Relaxed structures from a DFT study of the etch step (*Si)2(*SiF)Si• + BCl3(g) → (*Si)2(*SiF)SiCl + BCl2(g) (the dangling bond taking Cl from BCl3) on Si(100)-(2×1), with one F on each dimer atom

They can include metastable forms and reference structures, such as a clean host or a free molecule. Learned potentials proposed many of the starting structures, and made any amorphous part.

A slab (F7H16Si56, net moment 1 μB), relaxed in r2SCAN+rVV10 with the first 32 atoms held:
79
Lattice="10.8715 0 0 0 10.8715 0 0 0 22.5" pbc="T T F"
H 0.806 0.806 6.004
H 6.24 0.804 6
H 1.912 1.912 6.004
H 7.35 1.914 6
H 3.523 3.523 6.004
H 8.957 3.522 6
H 4.63 4.63 6.004
H 10.068 4.632 6
H 0.804 6.24 6
H 6.241 6.241 6.004
H 1.914 7.35 6
H 7.348 7.348 6.004
H 3.522 8.957 6
H 8.959 8.959 6.004
H 4.632 10.068 6
H 10.066 10.066 6.004
Si 0 0 6.927
Si 5.436 0 6.927
Si 2.718 2.718 6.927
Si 8.154 2.718 6.927
Si 0 5.436 6.927
Si 5.436 5.436 6.927
Si 2.718 8.154 6.927
Si 8.154 8.154 6.927
Si 4.077 1.359 8.286
Si 9.513 1.359 8.286
Si 1.359 4.077 8.286
Si 6.795 4.077 8.286
Si 4.077 6.795 8.286
Si 9.513 6.795 8.286
Si 1.359 9.513 8.286
Si 6.795 9.513 8.286
Si 8.132 0.021 9.643
Si 5.452 2.702 9.645
Si 10.852 2.737 9.642
Si 8.177 5.415 9.641
Si 2.698 5.455 9.643
Si 0.019 8.135 9.643
Si 5.417 8.173 9.642
Si 2.739 10.848 9.641
Si 1.357 1.353 10.925
Si 4.073 4.08 10.938
Si 6.8 6.796 10.925
Si 9.511 9.514 10.93
Si 6.792 1.362 11.069
Si 9.514 4.075 11.07
Si 1.358 6.795 11.068
Si 4.078 9.511 11.07
Si 10.869 0.001 12.255
Si 2.709 2.715 12.256
Si 5.438 5.443 12.256
Si 8.152 8.156 12.256
Si 5.432 0.004 12.461
Si 8.15 2.722 12.462
Si 0 5.438 12.462
Si 2.715 8.153 12.462
Si 9.565 1.305 13.725
Si 4.012 1.416 13.727
Si 1.412 4.021 13.73
Si 6.737 4.141 13.729
Si 4.132 6.741 13.729
Si 9.454 6.853 13.726
Si 6.848 9.46 13.726
Si 1.3 9.57 13.726
Si 2.208 0.504 14.93
Si 0.496 2.217 14.933
Si 4.927 3.225 14.925
Si 3.234 4.919 14.89
Si 7.649 5.945 14.932
Si 5.936 7.657 14.932
Si 10.366 8.658 14.927
Si 8.655 10.37 14.928
F 2.597 0.114 16.435
F 0.109 2.604 16.439
F 5.332 2.82 16.421
F 8.04 5.558 16.437
F 5.547 8.042 16.438
F 10.758 8.265 16.431
F 8.265 10.759 16.433

A slab (ClF7H16Si56), relaxed in r2SCAN+rVV10 with the first 32 atoms held:
80
Lattice="10.8715 0 0 0 10.8715 0 0 0 22.5" pbc="T T F"
H 0.806 0.806 6.004
H 6.24 0.804 6
H 1.912 1.912 6.004
H 7.35 1.914 6
H 3.523 3.523 6.004
H 8.958 3.522 6
H 4.63 4.63 6.004
H 10.068 4.632 6
H 0.804 6.24 6
H 6.241 6.241 6.004
H 7.348 7.348 6.004
H 1.914 7.35 6
H 3.522 8.958 6
H 8.959 8.959 6.004
H 4.632 10.068 6
H 10.066 10.066 6.004
Si 0 0 6.927
Si 5.436 0 6.927
Si 2.718 2.718 6.927
Si 8.154 2.718 6.927
Si 0 5.436 6.927
Si 5.436 5.436 6.927
Si 2.718 8.154 6.927
Si 8.154 8.154 6.927
Si 4.077 1.359 8.286
Si 9.513 1.359 8.286
Si 1.359 4.077 8.286
Si 6.795 4.077 8.286
Si 4.077 6.795 8.286
Si 9.513 6.795 8.286
Si 1.359 9.513 8.286
Si 6.795 9.513 8.286
Si 8.134 0.02 9.644
Si 5.456 2.698 9.642
Si 10.851 2.738 9.643
Si 8.175 5.416 9.642
Si 2.698 5.456 9.643
Si 0.019 8.135 9.643
Si 5.416 8.174 9.643
Si 2.738 10.851 9.642
Si 1.358 1.356 10.927
Si 4.077 4.077 10.929
Si 6.798 6.796 10.927
Si 9.512 9.513 10.932
Si 6.794 1.36 11.07
Si 9.512 4.077 11.07
Si 1.358 6.796 11.069
Si 4.077 9.513 11.07
Si 0 0.001 12.259
Si 2.716 2.715 12.252
Si 5.439 5.438 12.252
Si 8.153 8.154 12.259
Si 5.435 0.003 12.463
Si 8.152 2.719 12.463
Si 0 5.437 12.461
Si 2.717 8.154 12.461
Si 9.569 1.305 13.728
Si 4.017 1.418 13.728
Si 1.416 4.019 13.72
Si 6.736 4.137 13.728
Si 4.135 6.738 13.719
Si 9.456 6.851 13.73
Si 6.849 9.457 13.728
Si 1.303 9.569 13.73
Si 2.213 0.505 14.933
Si 0.503 2.219 14.932
Si 4.924 3.23 14.929
Si 3.213 4.941 14.927
Si 7.649 5.942 14.933
Si 5.934 7.652 14.932
Si 10.369 8.657 14.932
Si 8.656 10.37 14.93
F 2.605 0.116 16.436
F 0.111 2.611 16.435
F 5.308 2.846 16.434
F 8.038 5.551 16.436
F 5.542 8.043 16.435
F 10.757 8.269 16.437
F 8.267 10.76 16.434
Cl 2.704 5.45 16.856
